Relaxed surfaces of NMo2 (I41/amd)

Miller indices refer to the conventional cell with roughly a = 4.2 Å, c = 8.0 Å. A slab's termination, or an adsorbate's site, needn't be the most stable one. Unless it was free, the lattice is the bulk crystal's, which may come from another functional.

A (001) slab (16 Mo and 8 N atoms), relaxed in r2SCAN with the first 12 atoms held:
24
Lattice="4.2556 0 0 0 4.2556 0 0 0 28.6595" pbc="T T F"
Mo 2.128 0 11.251
N 2.128 2.128 11.359
Mo 0 2.128 11.467
Mo 0 0 13.232
N 2.128 0 13.339
Mo 2.128 2.128 13.447
Mo 0 2.128 15.212
N 0 0 15.32
Mo 2.128 0 15.428
Mo 2.128 2.128 17.193
N 0 2.128 17.301
Mo 0 0 17.408
N 0 0 7.142
Mo 0 2.128 7.411
Mo 2.128 0 7.506
Mo 2.128 2.128 9.181
Mo 0 0 9.301
N 0 2.128 9.402
N 2.128 2.128 19.257
Mo 2.128 0 19.359
Mo 0 2.128 19.479
Mo 0 0 21.153
Mo 2.128 2.128 21.249
N 2.128 0 21.518

A (100) slab (20 Mo and 10 N atoms), relaxed in r2SCAN with the first 6 atoms held:
30
Lattice="4.2556 0 0 0 7.9222 0 0 0 23.0912" pbc="T T F"
N 0 0 11.546
N 2.128 1.981 11.546
Mo 0 2.088 11.546
Mo 2.128 4.069 11.546
Mo 0 5.834 11.546
Mo 2.128 7.814 11.546
N 2.128 2.118 7.138
N 0 7.785 7.138
Mo 2.128 0.026 7.393
Mo 0 1.955 7.393
Mo 2.128 4.156 7.392
Mo 0 5.747 7.392
Mo 0 0.081 9.388
Mo 2.128 1.899 9.388
N 2.128 3.993 9.393
N 0 5.909 9.393
Mo 0 3.768 9.455
Mo 2.128 6.135 9.455
Mo 0 3.768 13.636
Mo 2.128 6.135 13.636
Mo 0 0.081 13.703
Mo 2.128 1.899 13.703
N 2.128 3.993 13.698
N 0 5.909 13.698
Mo 2.128 0.026 15.698
Mo 0 1.955 15.698
Mo 2.128 4.156 15.699
Mo 0 5.747 15.699
N 2.128 2.118 15.953
N 0 7.785 15.953

A (101) slab (16 Mo and 8 N atoms), relaxed in r2SCAN with the first 8 atoms held:
24
Lattice="4.2556 0 0 -2.1278 4.4964 0 0 0 28.6386" pbc="T T F"
Mo 2.128 1.571 12.027
Mo 0 3.125 12.862
Mo 0 0.374 13.8
N 2.128 0.469 13.851
N 0 2.213 14.788
Mo 2.128 2.308 14.839
Mo 0 4.053 15.776
Mo 0 1.111 16.611
N 2.128 1.889 7.315
Mo 0 1.703 7.497
Mo 2.128 3.618 8.353
Mo 2.128 0.639 8.971
Mo 0 2.401 9.918
N 2.128 2.442 10.07
N 0 4.232 11.014
Mo 2.128 4.283 11.139
Mo 2.128 2.895 17.499
N 0 2.946 17.625
N 0 0.24 18.569
Mo 2.128 0.281 18.721
Mo 0 2.043 19.667
Mo 2.128 3.561 20.285
Mo 2.128 0.979 21.142
N 0 0.793 21.324

A (105) slab (28 Mo and 14 N atoms), relaxed in r2SCAN with the first 16 atoms held:
42
Lattice="4.2556 0 0 -2.1278 11.3525 0 0 0 24.6028" pbc="T T F"
Mo 2.128 4.105 10.361
Mo 0 8.784 10.732
Mo 0 2.035 10.901
Mo 2.128 6.715 11.272
N 0 6.752 11.373
N 0 0.079 11.745
Mo 2.128 0.117 11.846
Mo 0 4.796 12.217
Mo 2.128 9.4 12.386
Mo 2.128 2.727 12.757
N 0 2.764 12.858
N 2.128 7.443 13.229
Mo 0 7.481 13.331
Mo 0 0.808 13.702
Mo 2.128 5.412 13.871
Mo 0 10.091 14.242
N 2.128 0.521 7.205
Mo 0 0.591 7.483
Mo 2.128 5.41 8.023
Mo 0 10.032 8.139
N 2.128 3.374 8.291
Mo 0 3.264 8.494
N 0 8.076 8.683
Mo 2.128 7.953 8.835
Mo 2.128 1.399 9.096
Mo 0 6.106 9.346
Mo 2.128 10.718 9.74
N 0 10.777 9.965
N 0 4.123 10.309
N 2.128 10.073 14.294
N 2.128 3.419 14.637
Mo 0 3.478 14.863
Mo 2.128 8.09 15.257
Mo 2.128 1.444 15.507
Mo 0 6.242 15.768
N 2.128 6.119 15.92
Mo 2.128 10.932 16.109
N 0 10.822 16.312
Mo 2.128 4.164 16.464
Mo 0 8.785 16.58
Mo 0 2.253 17.119
N 2.128 2.323 17.398
